Relaxed surfaces of Li4Ni3SnP4O16 (Pm)

Miller indices refer to the conventional cell with roughly a = 4.8 Å, b = 6.0 Å, c = 10.7 Å, beta = 90.9°. A slab's termination, or an adsorbate's site, needn't be the most stable one. Unless it was free, the lattice is the bulk crystal's, which may come from another functional.

A (001) slab (4 Li, 3 Ni, 16 O, 4 P and 1 Sn atoms, net moment 2 μB), relaxed in r2SCAN with the first 14 atoms held:
28
Lattice="4.7384 0 0 0 5.823 0 0 0 24.0992" pbc="T T F"
Sn 4.122 2.912 6.127
O 2.954 1.274 6.84
O 2.954 4.549 6.84
P 3.537 0 7.544
O 0.305 0 7.582
O 0.211 2.912 8.072
Li 1.521 1.367 8.466
Li 1.521 4.456 8.466
O 2.888 0 8.959
O 2.78 2.912 9.474
P 4.303 2.912 9.493
O 0.203 1.679 10.204
O 0.203 4.144 10.204
Ni 3.946 0 10.737
Ni 1.577 2.912 11.275
O 2.574 1.222 11.794
O 2.574 4.601 11.794
O 0.399 0 12.516
P 1.918 0 12.499
O 0.515 2.912 13.072
Li 3.829 1.561 13.547
Li 3.829 4.262 13.547
O 2.527 0 13.934
O 2.691 2.912 14.374
P 1.194 2.912 14.474
Ni 1.219 0 15.342
O 0.607 1.699 15.258
O 0.607 4.124 15.258

A (001) slab (4 Li, 3 Ni, 16 O, 4 P and 1 Sn atoms, net moment 2 μB), relaxed in r2SCAN with the first 14 atoms held:
28
Lattice="4.7384 0 0 0 5.823 0 0 0 24.0992" pbc="T T F"
Ni 1.175 0 6.233
O 0.594 1.703 6.343
O 0.594 4.12 6.343
P 1.189 2.912 7.129
O 2.686 2.912 7.22
O 2.508 0 7.623
Li 3.825 1.573 8.072
Li 3.825 4.25 8.072
O 0.52 2.912 8.534
O 0.39 0 9.104
P 1.909 0 9.051
O 2.58 1.209 9.788
O 2.58 4.614 9.788
Ni 1.606 2.912 10.357
Ni 3.936 0 10.865
O 0.215 1.689 11.407
O 0.215 4.134 11.407
O 2.781 2.912 12.113
P 4.295 2.912 12.105
O 2.873 0 12.635
Li 1.501 1.366 13.137
Li 1.501 4.457 13.137
O 0.192 2.912 13.535
O 0.285 0 14.019
P 3.517 0 14.053
O 2.931 1.273 14.755
O 2.931 4.55 14.755
Sn 4.096 2.912 15.472

A (001) slab with H added as an adsorbate (1 H, 8 Li, 6 Ni, 32 O, 8 P and 2 Sn atoms, net moment 3 μB), relaxed in r2SCAN with the first 28 atoms held:
57
Lattice="4.7384 5.823 0 -4.7384 5.823 0 0 0 24.0992" pbc="T T F"
Sn -0.616 2.912 6.127
Sn -0.616 8.735 6.127
O -1.784 4.549 6.84
O 2.954 4.549 6.84
O -1.784 7.097 6.84
O 2.954 7.097 6.84
P -1.202 5.823 7.544
P 3.537 5.823 7.544
O -4.433 5.823 7.582
O 0.305 5.823 7.582
O 0.211 2.912 8.072
O 0.211 8.735 8.072
Li -3.217 4.456 8.466
Li 1.521 4.456 8.466
Li -3.217 7.19 8.466
Li 1.521 7.19 8.466
O -1.85 5.823 8.959
O 2.888 5.823 8.959
O -1.958 2.912 9.474
P -0.436 2.912 9.493
O -1.958 8.735 9.474
P -0.436 8.735 9.493
O 0.203 1.679 10.204
O 0.203 4.144 10.204
O 0.203 7.502 10.204
O 0.203 9.967 10.204
Ni -0.792 5.823 10.737
Ni 3.946 5.823 10.737
Ni 1.593 2.911 11.272
Ni 1.592 8.737 11.26
O -2.167 4.624 11.795
O 2.576 4.578 11.809
O 2.57 7.023 11.792
O -2.159 7.069 11.806
P -2.819 5.844 12.518
O 0.394 5.797 12.501
P 1.917 5.805 12.517
O -4.343 5.851 12.497
O 0.512 8.735 12.982
O 0.599 2.897 13.304
Li -0.767 7.252 13.441
Li -0.762 10.231 13.449
Li -0.948 1.55 13.567
Li -0.937 4.286 13.614
O 2.512 5.806 13.941
O -2.225 5.851 13.942
O -2.092 2.913 14.367
P 1.142 8.741 14.418
O -1.995 8.754 14.532
P 1.141 2.914 14.74
O 0.487 9.939 15.141
O 0.483 7.552 15.154
Ni -3.559 5.781 15.402
Ni 1.169 5.881 15.39
H -1.478 8.739 15.354
O 0.693 4.127 15.525
O 0.739 1.718 15.57

A (001) slab with H added as an adsorbate (1 H, 8 Li, 6 Ni, 32 O, 8 P and 2 Sn atoms, net moment 3 μB), relaxed in r2SCAN with the first 28 atoms held:
57
Lattice="4.7384 5.823 0 -4.7384 5.823 0 0 0 24.0992" pbc="T T F"
Sn -0.616 2.912 6.127
Sn -0.616 8.735 6.127
O -1.784 4.549 6.84
O 2.954 4.549 6.84
O -1.784 7.097 6.84
O 2.954 7.097 6.84
P -1.202 5.823 7.544
P 3.537 5.823 7.544
O -4.433 5.823 7.582
O 0.305 5.823 7.582
O 0.211 2.912 8.072
O 0.211 8.735 8.072
Li -3.217 4.456 8.466
Li 1.521 4.456 8.466
Li -3.217 7.19 8.466
Li 1.521 7.19 8.466
O -1.85 5.823 8.959
O 2.888 5.823 8.959
O -1.958 2.912 9.474
P -0.436 2.912 9.493
O -1.958 8.735 9.474
P -0.436 8.735 9.493
O 0.203 1.679 10.204
O 0.203 4.144 10.204
O 0.203 7.502 10.204
O 0.203 9.967 10.204
Ni -0.792 5.823 10.737
Ni 3.946 5.823 10.737
Ni 1.589 2.903 11.271
Ni 1.589 8.745 11.269
O -2.156 4.608 11.819
O 2.569 4.603 11.775
O -2.156 7.04 11.819
O 2.568 7.045 11.774
O -4.356 5.824 12.487
P -2.832 5.824 12.521
O 0.406 5.824 12.536
P 1.923 5.824 12.492
O 0.565 2.887 13.081
O 0.565 8.758 13.078
Li -0.874 1.569 13.443
Li -0.868 10.088 13.451
Li -0.874 4.29 13.612
Li -0.877 7.365 13.606
O 2.578 5.827 13.905
O -2.313 5.826 13.98
O -1.975 2.876 14.35
O -1.974 8.781 14.35
P 1.271 2.932 14.467
P 1.269 8.72 14.465
O 0.664 4.151 15.226
O 0.666 7.503 15.23
O 0.719 1.743 15.31
O 0.711 9.912 15.3
Ni -3.71 5.827 15.385
Ni 1.359 5.827 15.372
H -4.634 5.826 16.467

A (001) slab with H added as an adsorbate (1 H, 8 Li, 6 Ni, 32 O, 8 P and 2 Sn atoms, net moment 3 μB), relaxed in r2SCAN with the first 28 atoms held:
57
Lattice="4.7384 5.823 0 -4.7384 5.823 0 0 0 24.0992" pbc="T T F"
Sn -0.616 2.912 6.127
Sn -0.616 8.735 6.127
O -1.784 4.549 6.84
O 2.954 4.549 6.84
O -1.784 7.097 6.84
O 2.954 7.097 6.84
P -1.202 5.823 7.544
P 3.537 5.823 7.544
O -4.433 5.823 7.582
O 0.305 5.823 7.582
O 0.211 2.912 8.072
O 0.211 8.735 8.072
Li -3.217 4.456 8.466
Li 1.521 4.456 8.466
Li -3.217 7.19 8.466
Li 1.521 7.19 8.466
O -1.85 5.823 8.959
O 2.888 5.823 8.959
O -1.958 2.912 9.474
P -0.436 2.912 9.493
O -1.958 8.735 9.474
P -0.436 8.735 9.493
O 0.203 1.679 10.204
O 0.203 4.144 10.204
O 0.203 7.502 10.204
O 0.203 9.967 10.204
Ni -0.792 5.823 10.737
Ni 3.946 5.823 10.737
Ni 1.602 2.909 11.24
Ni 1.575 8.747 11.295
O -2.162 4.611 11.841
O 2.57 4.595 11.783
O 2.566 7.04 11.777
O -2.16 7.052 11.776
O -4.349 5.844 12.493
O 0.402 5.814 12.522
P 1.921 5.812 12.501
P -2.824 5.853 12.517
O 0.545 2.877 13.078
O 0.598 8.715 13.129
Li -0.926 1.582 13.29
Li -0.932 4.362 13.641
Li -0.858 7.372 13.643
Li -0.791 10.147 13.647
O 2.56 5.825 13.915
O -2.259 5.904 13.956
P 1.215 3.048 14.449
O -2.045 8.751 14.449
O -1.968 2.878 14.464
P 1.251 8.738 14.55
O 0.563 4.222 15.175
O 0.647 7.559 15.348
O 0.644 9.945 15.282
O 0.58 1.857 15.407
Ni -3.618 5.858 15.383
Ni 1.312 5.887 15.399
H -0.336 2.116 15.632

A (001) slab (8 Li, 6 Ni, 32 O, 8 P and 2 Sn atoms, net moment 4 μB), relaxed in r2SCAN with the first 28 atoms held:
56
Lattice="4.7384 5.823 0 -4.7384 5.823 0 0 0 24.0992" pbc="T T F"
Sn -0.616 2.912 6.127
Sn -0.616 8.735 6.127
O -1.784 4.549 6.84
O 2.954 4.549 6.84
O -1.784 7.097 6.84
O 2.954 7.097 6.84
P -1.202 5.823 7.544
P 3.537 5.823 7.544
O -4.433 5.823 7.582
O 0.305 5.823 7.582
O 0.211 2.912 8.072
O 0.211 8.735 8.072
Li -3.217 4.456 8.466
Li 1.521 4.456 8.466
Li -3.217 7.19 8.466
Li 1.521 7.19 8.466
O -1.85 5.823 8.959
O 2.888 5.823 8.959
O -1.958 2.912 9.474
P -0.436 2.912 9.493
O -1.958 8.735 9.474
P -0.436 8.735 9.493
O 0.203 1.679 10.204
O 0.203 4.144 10.204
O 0.203 7.502 10.204
O 0.203 9.967 10.204
Ni -0.792 5.823 10.737
Ni 3.946 5.823 10.737
Ni 1.577 2.911 11.274
Ni 1.576 8.735 11.275
O -2.164 4.601 11.794
O 2.573 4.602 11.794
O -2.165 7.044 11.793
O 2.574 7.045 11.794
O -4.34 5.821 12.515
P -2.821 5.822 12.499
O 0.399 5.825 12.515
P 1.917 5.823 12.5
O 0.514 2.911 13.072
O 0.511 8.735 13.07
Li -0.911 1.563 13.541
Li -0.91 4.261 13.547
Li -0.912 7.385 13.546
Li -0.911 10.084 13.547
O -2.212 5.822 13.934
O 2.527 5.823 13.934
O -2.051 2.912 14.37
O -2.05 8.735 14.375
P 1.192 2.911 14.474
P 1.19 8.734 14.472
O 0.605 1.698 15.258
O 0.604 4.124 15.258
Ni -3.519 5.822 15.344
Ni 1.22 5.823 15.344
O 0.605 7.521 15.255
O 0.604 9.946 15.257

A (001) slab (8 Li, 6 Ni, 32 O, 8 P and 2 Sn atoms, net moment 4 μB), relaxed in HSE06+D4 with the first 28 atoms held:
56
Lattice="4.7384 5.823 0 -4.7384 5.823 0 0 0 24.0992" pbc="T T F"
Sn -0.616 2.912 6.127
Sn -0.616 8.735 6.127
O -1.784 4.549 6.84
O 2.954 4.549 6.84
O -1.784 7.097 6.84
O 2.954 7.097 6.84
P -1.202 5.823 7.544
P 3.537 5.823 7.544
O -4.433 5.823 7.582
O 0.305 5.823 7.582
O 0.211 2.912 8.072
O 0.211 8.735 8.072
Li -3.217 4.456 8.466
Li 1.521 4.456 8.466
Li -3.217 7.19 8.466
Li 1.521 7.19 8.466
O -1.85 5.823 8.959
O 2.888 5.823 8.959
O -1.958 2.912 9.474
P -0.436 2.912 9.493
O -1.958 8.735 9.474
P -0.436 8.735 9.493
O 0.203 1.679 10.204
O 0.203 4.144 10.204
O 0.203 7.502 10.204
O 0.203 9.967 10.204
Ni -0.792 5.823 10.737
Ni 3.946 5.823 10.737
Ni 1.57 2.912 11.273
Ni 1.57 8.735 11.273
O -2.169 4.602 11.792
O 2.569 4.602 11.792
O -2.169 7.044 11.792
O 2.569 7.044 11.792
O -4.333 5.823 12.503
P -2.821 5.823 12.487
O 0.406 5.823 12.503
P 1.917 5.823 12.487
O 0.474 2.912 13.048
O 0.474 8.735 13.048
Li -0.947 1.577 13.534
Li -0.947 4.246 13.534
Li -0.947 7.4 13.534
Li -0.947 10.069 13.534
O -2.207 5.823 13.917
O 2.531 5.823 13.917
O -2.101 2.912 14.353
P 1.141 2.912 14.448
O -2.101 8.735 14.353
P 1.141 8.735 14.448
O 0.559 1.693 15.217
O 0.559 4.13 15.217
O 0.559 7.516 15.217
O 0.559 9.953 15.217
Ni -3.513 5.823 15.308
Ni 1.225 5.823 15.308

A (001) slab with H added as an adsorbate (1 H, 4 Li, 3 Ni, 16 O, 4 P and 1 Sn atoms, net moment 1.5 μB), relaxed in RPBE with the first 17 atoms held:
29
Lattice="4.8801 0 0 0 5.9359 0 0 0 24.5407" pbc="T T F"
Sn 4.286 2.968 6.307
O 3.098 1.286 7.003
O 3.098 4.65 7.003
O 0.347 0 7.748
P 3.699 0 7.736
O 0.271 2.968 8.31
Li 1.61 1.356 8.664
Li 1.61 4.58 8.664
O 3.047 0 9.166
O 2.973 2.968 9.788
P 4.51 2.968 9.752
O 0.306 1.712 10.471
O 0.306 4.224 10.471
Ni 4.252 0 11.197
Ni 1.759 2.968 11.553
O 2.804 1.23 12.177
O 2.804 4.706 12.177
P 2.152 0 12.932
O 0.599 5.935 12.958
Li 4.218 1.464 13.875
Li 4.215 4.467 13.878
O 0.668 2.963 14.01
O 2.752 0.002 14.382
O 2.895 2.977 15.209
P 1.257 2.969 15.439
Ni 1.438 0 15.977
H 3.348 2.985 16.075
O 0.869 1.745 16.277
O 0.853 4.193 16.268

A (001) slab with H added as an adsorbate (1 H, 4 Li, 3 Ni, 16 O, 4 P and 1 Sn atoms, net moment 1.8 μB), relaxed in RPBE with the first 17 atoms held:
29
Lattice="4.8801 0 0 0 5.9359 0 0 0 24.5407" pbc="T T F"
Sn 4.286 2.968 6.307
O 3.098 1.286 7.003
O 3.098 4.65 7.003
O 0.347 0 7.748
P 3.699 0 7.736
O 0.271 2.968 8.31
Li 1.61 1.356 8.664
Li 1.61 4.58 8.664
O 3.047 0 9.166
O 2.973 2.968 9.788
P 4.51 2.968 9.752
O 0.306 1.712 10.471
O 0.306 4.224 10.471
Ni 4.252 0 11.197
Ni 1.759 2.968 11.553
O 2.804 1.23 12.177
O 2.804 4.706 12.177
O 0.635 0.009 13.045
P 2.188 5.934 12.966
Li 4.187 1.398 13.866
Li 4.236 4.536 13.909
O 2.864 0.005 14.375
O 1.454 3.252 14.939
O 3.87 2.916 14.974
H 0.544 3.082 15.32
P 2.679 3.043 15.975
Ni 2.58 0.049 16.478
O 2.406 1.823 16.856
O 2.836 4.233 16.926

A (001) slab with H added as an adsorbate (1 H, 4 Li, 3 Ni, 16 O, 4 P and 1 Sn atoms, net moment 1 μB), relaxed in RPBE with the first 17 atoms held:
29
Lattice="4.8801 0 0 0 5.9359 0 0 0 24.5407" pbc="T T F"
Sn 4.286 2.968 6.307
O 3.098 1.286 7.003
O 3.098 4.65 7.003
O 0.347 0 7.748
P 3.699 0 7.736
O 0.271 2.968 8.31
Li 1.61 1.356 8.664
Li 1.61 4.58 8.664
O 3.047 0 9.166
O 2.973 2.968 9.788
P 4.51 2.968 9.752
O 0.306 1.712 10.471
O 0.306 4.224 10.471
Ni 4.252 0 11.197
Ni 1.759 2.968 11.553
O 2.804 1.23 12.177
O 2.804 4.706 12.177
O 0.583 0 12.908
P 2.132 0 12.911
O 0.787 2.969 13.571
Li 4.149 1.588 13.966
Li 4.147 4.346 13.963
O 2.7 0 14.369
O 3.068 2.967 14.793
P 1.56 2.968 14.943
O 0.996 1.761 15.802
O 0.997 4.174 15.804
Ni 1.347 0 15.887
H 0.472 0 17.028

A (001) slab (4 Li, 3 Ni, 16 O, 4 P and 1 Sn atoms, net moment 2 μB), relaxed in RPBE with the first 17 atoms held:
28
Lattice="4.8801 0 0 0 5.9359 0 0 0 24.5407" pbc="T T F"
Sn 4.286 2.968 6.307
O 3.098 1.286 7.003
O 3.098 4.65 7.003
O 0.347 0 7.748
P 3.699 0 7.736
O 0.271 2.968 8.31
Li 1.61 1.356 8.664
Li 1.61 4.58 8.664
O 3.047 0 9.166
O 2.973 2.968 9.788
P 4.51 2.968 9.752
O 0.306 1.712 10.471
O 0.306 4.224 10.471
Ni 4.252 0 11.197
Ni 1.759 2.968 11.553
O 2.804 1.23 12.177
O 2.804 4.706 12.177
P 2.134 0 12.903
O 0.593 5.935 12.915
O 0.697 2.964 13.575
Li 4.073 1.618 14.002
Li 4.083 4.327 14.019
O 2.74 0.002 14.359
O 2.941 2.971 14.852
P 1.426 2.969 14.973
Ni 1.39 0.003 15.82
O 0.862 1.747 15.812
O 0.857 4.196 15.802

A (001) slab (8 Li, 6 Ni, 32 O, 8 P and 2 Sn atoms), relaxed in r2SCAN+U with the first 20 atoms held:
56
Lattice="4.7426 5.8361 0 -4.7426 5.8361 0 0 0 24.1141" pbc="T T F"
O -1.93 2.918 10.724
P -0.407 2.918 10.737
O -1.93 8.754 10.724
P -0.407 8.754 10.737
O 0.232 1.685 11.445
O 0.232 4.151 11.445
O 0.232 7.521 11.445
O 0.232 9.987 11.445
Ni -0.759 5.836 11.989
Ni 3.984 5.836 11.989
Ni 1.64 2.918 12.502
Ni 1.64 8.754 12.502
O -2.131 4.626 13.078
O 2.611 4.626 13.078
O -2.131 7.046 13.078
O 2.611 7.046 13.078
O -4.319 5.836 13.755
P -2.801 5.836 13.813
O 0.423 5.836 13.755
P 1.942 5.836 13.813
Sn -0.602 2.916 7.373
Sn -0.602 8.756 7.373
O -1.763 4.56 8.086
O 2.976 4.56 8.089
O -1.762 7.109 8.086
O 2.978 7.11 8.089
O -4.418 5.834 8.83
P -1.18 5.834 8.791
O 0.327 5.834 8.83
P 3.56 5.835 8.793
O 0.237 2.916 9.313
O 0.236 8.752 9.313
Li -3.199 4.469 9.708
Li 1.547 4.464 9.709
Li -3.195 7.205 9.708
Li 1.54 7.202 9.706
O -1.829 5.835 10.206
O 2.912 5.835 10.208
O 0.656 2.923 14.371
O 0.66 8.756 14.36
Li -0.78 1.584 14.787
Li -0.789 4.246 14.776
Li -0.778 7.422 14.787
Li -0.783 10.079 14.78
O -2.244 5.833 15.263
O 2.498 5.835 15.263
O -1.879 2.914 15.6
O -1.878 8.75 15.591
P 1.375 2.916 15.765
P 1.371 8.752 15.758
Ni -3.592 5.831 16.51
Ni 1.151 5.832 16.512
O 0.816 1.727 16.578
O 0.829 4.098 16.594
O 0.808 7.564 16.57
O 0.814 9.936 16.578

A (001) slab (8 Li, 6 Ni, 32 O, 8 P and 2 Sn atoms, net moment 4 μB), relaxed in r2SCAN+U with the first 18 atoms held:
56
Lattice="4.7426 5.8361 0 -4.7426 5.8361 0 0 0 24.1141" pbc="T T F"
Ni -3.508 5.838 6.178
Ni 1.239 5.838 6.176
O 0.584 1.704 6.304
O 0.581 4.138 6.314
O 0.581 7.538 6.311
O 0.576 9.973 6.315
O -2.06 2.921 7.15
P 1.184 2.919 7.079
P 1.182 8.756 7.08
O -2.059 8.757 7.152
O -2.196 5.837 7.574
O 2.548 5.839 7.574
Li -0.902 1.584 8.015
Li -0.895 4.261 8.009
Li -0.895 7.417 8.011
Li -0.891 10.098 8.002
O 0.531 2.915 8.492
O 0.532 8.754 8.494
O -4.303 5.836 9.027
P -2.786 5.836 9.018
O 0.439 5.836 9.026
P 1.957 5.836 9.018
O -2.123 4.615 9.719
O 2.619 4.615 9.719
O -2.123 7.057 9.72
O 2.619 7.058 9.72
Ni 1.617 2.918 10.258
Ni 1.617 8.755 10.259
Ni -0.754 5.836 10.811
Ni 3.989 5.836 10.811
O 0.247 1.696 11.35
O 0.247 4.14 11.349
O 0.248 7.532 11.35
O 0.248 9.976 11.35
O -1.927 2.918 12.045
P -0.414 2.918 12.046
O -1.926 8.754 12.045
P -0.414 8.754 12.046
O -1.835 5.836 12.575
O 2.908 5.836 12.575
Li -3.208 4.464 13.078
Li 1.534 4.464 13.077
Li -3.208 7.207 13.076
Li 1.535 7.207 13.077
O 0.221 2.918 13.477
O 0.221 8.754 13.477
O -4.427 5.836 13.957
P -1.191 5.836 13.994
O 0.316 5.836 13.957
P 3.551 5.836 13.994
O -1.776 4.562 14.695
O 2.966 4.561 14.695
O -1.776 7.111 14.695
O 2.966 7.11 14.695
Sn -0.614 2.918 15.413
Sn -0.614 8.754 15.413

A (001) slab with OH added as an adsorbate (1 H, 8 Li, 6 Ni, 33 O, 8 P and 2 Sn atoms, net moment 3 μB), relaxed in r2SCAN+U with the first 18 atoms held:
58
Lattice="4.7426 5.8361 0 -4.7426 5.8361 0 0 0 24.1141" pbc="T T F"
Sn -0.602 2.918 6.176
Sn -0.602 8.754 6.176
O -1.763 4.562 6.887
O 2.981 4.563 6.887
O -1.766 7.112 6.891
O 2.978 7.111 6.89
O -4.417 5.837 7.633
P -1.181 5.836 7.593
O 0.325 5.837 7.63
P 3.562 5.836 7.593
O 0.236 2.919 8.113
O 0.237 8.755 8.113
Li -3.2 4.47 8.516
Li 1.542 4.47 8.515
Li -3.195 7.207 8.513
Li 1.549 7.209 8.511
O -1.828 5.836 9.009
O 2.914 5.836 9.009
O -1.915 2.904 9.542
P -0.402 2.907 9.543
O -1.914 8.768 9.542
P -0.401 8.765 9.543
O 0.251 1.688 10.247
O 0.262 4.129 10.241
O 0.263 7.544 10.242
O 0.252 9.984 10.248
Ni -0.745 5.836 10.728
Ni 3.991 5.836 10.816
Ni 1.637 2.932 11.339
Ni 1.637 8.741 11.34
O -2.132 4.611 11.774
O -2.133 7.06 11.771
O 2.642 4.626 11.948
O 2.642 7.046 11.947
P -2.745 5.836 12.516
O 0.403 5.835 12.477
O -4.263 5.835 12.604
P 1.914 5.836 12.597
O 0.647 2.91 13.164
O 0.646 8.76 13.166
Li -0.838 4.189 13.412
Li -0.847 7.494 13.405
Li -0.733 1.504 13.759
Li -0.729 10.18 13.774
O -1.988 5.839 13.86
O 2.288 5.839 14.119
O -1.884 2.907 14.414
O -1.884 8.777 14.416
P 1.365 2.854 14.552
P 1.366 8.826 14.552
O 0.877 1.578 15.277
Ni 0.796 5.842 15.299
O 0.872 10.103 15.271
O 0.735 4.046 15.375
O 0.747 7.637 15.389
Ni -2.717 5.839 15.612
O -0.84 5.843 16.306
H -0.634 5.873 17.245

A (001) slab with OH added as an adsorbate (1 H, 8 Li, 6 Ni, 33 O, 8 P and 2 Sn atoms, net moment 3 μB), relaxed in r2SCAN+U with the first 18 atoms held:
58
Lattice="4.7426 5.8361 0 -4.7426 5.8361 0 0 0 24.1141" pbc="T T F"
Sn -0.602 2.918 6.176
Sn -0.602 8.754 6.176
O -1.763 4.562 6.887
O 2.981 4.563 6.887
O -1.766 7.112 6.891
O 2.978 7.111 6.89
O -4.417 5.837 7.633
P -1.181 5.836 7.593
O 0.325 5.837 7.63
P 3.562 5.836 7.593
O 0.236 2.919 8.113
O 0.237 8.755 8.113
Li -3.2 4.47 8.516
Li 1.542 4.47 8.515
Li -3.195 7.207 8.513
Li 1.549 7.209 8.511
O -1.828 5.836 9.009
O 2.914 5.836 9.009
O -1.913 2.904 9.54
P -0.4 2.906 9.544
O -1.914 8.769 9.541
P -0.401 8.766 9.544
O 0.254 1.688 10.248
O 0.263 4.127 10.245
O 0.262 7.544 10.243
O 0.253 9.983 10.249
Ni -0.742 5.837 10.725
Ni 3.991 5.836 10.816
Ni 1.64 2.934 11.343
Ni 1.64 8.737 11.34
O -2.132 4.611 11.767
O -2.132 7.061 11.768
O 2.645 4.626 11.946
O 2.642 7.047 11.933
P -2.745 5.835 12.512
O 0.41 5.833 12.483
O -4.261 5.834 12.605
P 1.924 5.84 12.596
O 0.669 2.907 13.184
O 0.661 8.737 13.184
Li -0.812 4.191 13.364
Li -0.858 7.502 13.373
Li -0.713 1.5 13.828
O -1.98 5.839 13.849
Li -0.709 10.199 13.818
O 2.307 5.854 14.117
O -1.861 2.947 14.413
O -1.863 8.795 14.442
P 1.384 2.872 14.575
P 1.388 8.836 14.56
O 0.925 1.587 15.304
Ni 0.816 5.87 15.308
O 0.872 10.118 15.26
O 0.739 4.069 15.385
O 0.815 7.663 15.445
Ni -2.674 5.817 15.609
O -0.776 5.98 16.361
H -0.67 6.864 16.74

A (001) slab with OH added as an adsorbate (1 H, 8 Li, 6 Ni, 33 O, 8 P and 2 Sn atoms, net moment 5 μB), relaxed in r2SCAN+U with the first 18 atoms held:
58
Lattice="4.7426 5.8361 0 -4.7426 5.8361 0 0 0 24.1141" pbc="T T F"
Sn -0.602 2.918 6.176
Sn -0.602 8.754 6.176
O -1.763 4.562 6.887
O 2.981 4.563 6.887
O -1.766 7.112 6.891
O 2.978 7.111 6.89
O -4.417 5.837 7.633
P -1.181 5.836 7.593
O 0.325 5.837 7.63
P 3.562 5.836 7.593
O 0.236 2.919 8.113
O 0.237 8.755 8.113
Li -3.2 4.47 8.516
Li 1.542 4.47 8.515
Li -3.195 7.207 8.513
Li 1.549 7.209 8.511
O -1.828 5.836 9.009
O 2.914 5.836 9.009
O -1.916 2.906 9.538
P -0.404 2.906 9.542
O -1.916 8.765 9.538
P -0.403 8.764 9.542
O 0.251 1.686 10.244
O 0.26 4.125 10.247
O 0.261 7.544 10.246
O 0.251 9.984 10.246
Ni -0.732 5.835 10.741
Ni 3.979 5.835 10.8
Ni 1.629 2.924 11.34
Ni 1.629 8.747 11.342
O -2.121 4.611 11.783
O -2.121 7.059 11.782
O 2.625 4.62 11.906
O 2.626 7.053 11.906
P -2.754 5.835 12.504
O 0.42 5.836 12.522
O -4.267 5.835 12.581
P 1.943 5.836 12.606
O 0.618 2.843 13.184
O 0.618 8.826 13.189
Li -0.82 7.481 13.439
Li -0.814 4.194 13.451
Li -0.846 1.496 13.69
Li -0.843 10.179 13.695
O -2.023 5.835 13.874
O 2.411 5.837 14.076
O -1.913 2.932 14.419
O -1.915 8.743 14.418
P 1.335 2.855 14.57
P 1.338 8.819 14.574
O 0.89 1.537 15.331
O 0.891 10.139 15.332
O 0.702 3.992 15.39
Ni 0.8 5.838 15.386
O 0.709 7.685 15.401
Ni -2.857 5.839 15.559
O -1.236 5.843 16.402
H -1.237 5.87 17.364

A (001) slab with O added as an adsorbate (8 Li, 6 Ni, 33 O, 8 P and 2 Sn atoms, net moment 4 μB), relaxed in r2SCAN+U with the first 18 atoms held:
57
Lattice="4.7426 5.8361 0 -4.7426 5.8361 0 0 0 24.1141" pbc="T T F"
Sn -0.602 2.918 6.176
Sn -0.602 8.754 6.176
O -1.763 4.562 6.887
O 2.981 4.563 6.887
O -1.766 7.112 6.891
O 2.978 7.111 6.89
O -4.417 5.837 7.633
P -1.181 5.836 7.593
O 0.325 5.837 7.63
P 3.562 5.836 7.593
O 0.236 2.919 8.113
O 0.237 8.755 8.113
Li -3.2 4.47 8.516
Li 1.542 4.47 8.515
Li -3.195 7.207 8.513
Li 1.549 7.209 8.511
O -1.828 5.836 9.009
O 2.914 5.836 9.009
O -1.916 2.906 9.548
P -0.405 2.916 9.545
O -1.917 8.749 9.527
P -0.403 8.755 9.54
O 0.255 4.137 10.249
O 0.258 7.534 10.242
O 0.25 9.975 10.241
O 0.259 1.7 10.252
Ni -0.748 5.843 10.758
Ni 3.992 5.842 10.775
Ni 1.655 2.923 11.321
Ni 1.599 8.744 11.362
O -2.141 4.633 11.79
O 2.634 4.61 11.815
O -2.11 7.081 11.833
O 2.612 7.042 11.918
O -4.287 5.87 12.546
P -2.766 5.855 12.533
O 0.441 5.809 12.567
P 1.961 5.786 12.57
O 0.505 8.779 13.156
O 0.748 3.029 13.271
Li -0.862 4.28 13.433
Li -0.942 1.495 13.687
Li -0.796 7.339 13.654
Li -0.564 10.374 13.679
O -2.121 5.818 13.928
O 2.541 5.702 14.016
O -1.981 2.979 14.311
P 1.271 8.824 14.532
P 1.021 2.791 14.762
O -2.144 8.337 14.941
O 0.29 1.533 15.221
O 0.772 7.577 15.315
O 0.732 10.078 15.258
Ni 1.223 5.805 15.444
O 0.639 4.043 15.568
Ni -3.115 5.95 15.6
O -2.012 7.437 16.135

A (001) slab with O added as an adsorbate (8 Li, 6 Ni, 33 O, 8 P and 2 Sn atoms, net moment 4 μB), relaxed in r2SCAN+U with the first 18 atoms held:
57
Lattice="4.7426 5.8361 0 -4.7426 5.8361 0 0 0 24.1141" pbc="T T F"
Sn -0.602 2.918 6.176
Sn -0.602 8.754 6.176
O -1.763 4.562 6.887
O 2.981 4.563 6.887
O -1.766 7.112 6.891
O 2.978 7.111 6.89
O -4.417 5.837 7.633
P -1.181 5.836 7.593
O 0.325 5.837 7.63
P 3.562 5.836 7.593
O 0.236 2.919 8.113
O 0.237 8.755 8.113
Li -3.2 4.47 8.516
Li 1.542 4.47 8.515
Li -3.195 7.207 8.513
Li 1.549 7.209 8.511
O -1.828 5.836 9.009
O 2.914 5.836 9.009
O -1.913 2.913 9.543
P -0.4 2.914 9.544
O -1.913 8.759 9.543
P -0.4 8.759 9.543
O 0.255 1.69 10.242
O 0.263 4.136 10.239
O 0.264 7.537 10.239
O 0.255 9.982 10.242
Ni -0.746 5.836 10.753
Ni 3.994 5.836 10.798
Ni 1.638 2.917 11.329
Ni 1.638 8.754 11.329
O -2.114 4.615 11.83
O -2.113 7.055 11.83
O 2.628 4.622 11.909
O 2.629 7.049 11.909
P -2.755 5.835 12.548
O 0.411 5.836 12.525
O -4.274 5.836 12.586
P 1.927 5.835 12.576
O 0.595 2.905 13.102
O 0.595 8.765 13.103
Li -0.823 4.252 13.546
Li -0.825 7.419 13.544
Li -0.828 1.554 13.676
Li -0.826 10.118 13.68
O -2.095 5.835 13.961
O 2.396 5.836 14.069
O -1.963 2.95 14.408
O -1.964 8.722 14.408
P 1.283 2.88 14.503
P 1.284 8.79 14.503
O 0.677 1.651 15.244
O 0.677 10.019 15.243
O 0.679 4.074 15.287
O 0.682 7.597 15.29
Ni 1.112 5.835 15.442
Ni -3.27 5.835 15.46
O 0.529 5.834 17.015
